Relaxed crystal structures

Ba3GeCl2 (Immm), relaxed in r2SCAN+rVV10:
{"group": "Immm", "cell": {"a": 4.78, "b": 6.523, "c": 13.652}, "sites": [["Ba", "2a", 0, 0, 0], ["Ba", "4i", 0, 0, 0.3402], ["Ge", "2d", 0.5, 0, 0.5], ["Cl", "4j", 0.5, 0, 0.1656]]}

Ba3GeCl2 (C2/m), relaxed in r2SCAN+rVV10:
{"group": "C2/m", "cell": {"a": 8.214, "b": 14.201, "c": 7.881, "beta": 109.99}, "sites": [["Ge", "4g", 0, 0.168, 0], ["Cl", "2b", 0, 0.5, 0], ["Cl", "2c", 0, 0, 0.5], ["Cl", "4h", 0, 0.6588, 0.5], ["Ba", "4i", 0.2313, 0, 0.2352], ["Ba", "8j", 0.2538, 0.3262, 0.241]]}

Ba3GeCl2 (Immm), relaxed in r2SCANh:
{"group": "Immm", "cell": {"a": 4.812, "b": 6.578, "c": 13.913}, "sites": [["Ba", "2a", 0, 0, 0], ["Ba", "4i", 0, 0, 0.3441], ["Ge", "2d", 0.5, 0, 0.5], ["Cl", "4j", 0.5, 0, 0.166]]}

Ba3GeCl2 (C2/m), relaxed in r2SCANh:
{"group": "C2/m", "cell": {"a": 8.27, "b": 14.307, "c": 8.006, "beta": 109.85}, "sites": [["Ge", "4g", 0, 0.1677, 0], ["Cl", "2b", 0, 0.5, 0], ["Cl", "2c", 0, 0, 0.5], ["Cl", "4h", 0, 0.6589, 0.5], ["Ba", "4i", 0.2281, 0, 0.2322], ["Ba", "8j", 0.2537, 0.3249, 0.2366]]}

Ba2GeN (Pnma), relaxed in r2SCAN+rVV10:
{"group": "Pnma", "cell": {"a": 7.7, "b": 5.667, "c": 10.092}, "sites": [["Ba", "4c", 0.0267, 0.25, 0.2036], ["Ba", "4c", 0.1615, 0.25, 0.5742], ["Ge", "4c", 0.2326, 0.25, 0.9041], ["N", "4c", 0.3461, 0.25, 0.069]]}

Ba2GeN (P21/c), relaxed in r2SCAN+rVV10:
{"group": "P2_1/n", "cell": {"a": 9.97, "b": 10.437, "c": 9.013, "beta": 90.03}, "sites": [["Ba", "4e", 0.1262, 0.1357, 0.0516], ["Ba", "4e", 0.629, 0.1786, 0.0159], ["Ba", "4e", 0.1105, 0.6109, 0.1102], ["Ba", "4e", 0.6276, 0.587, 0.1437], ["Ge", "4e", 0.1408, 0.8856, 0.2817], ["Ge", "4e", 0.6195, 0.9027, 0.2362], ["N", "4e", 0.1365, 0.0495, 0.3577], ["N", "4e", 0.1197, 0.88, 0.0788]]}
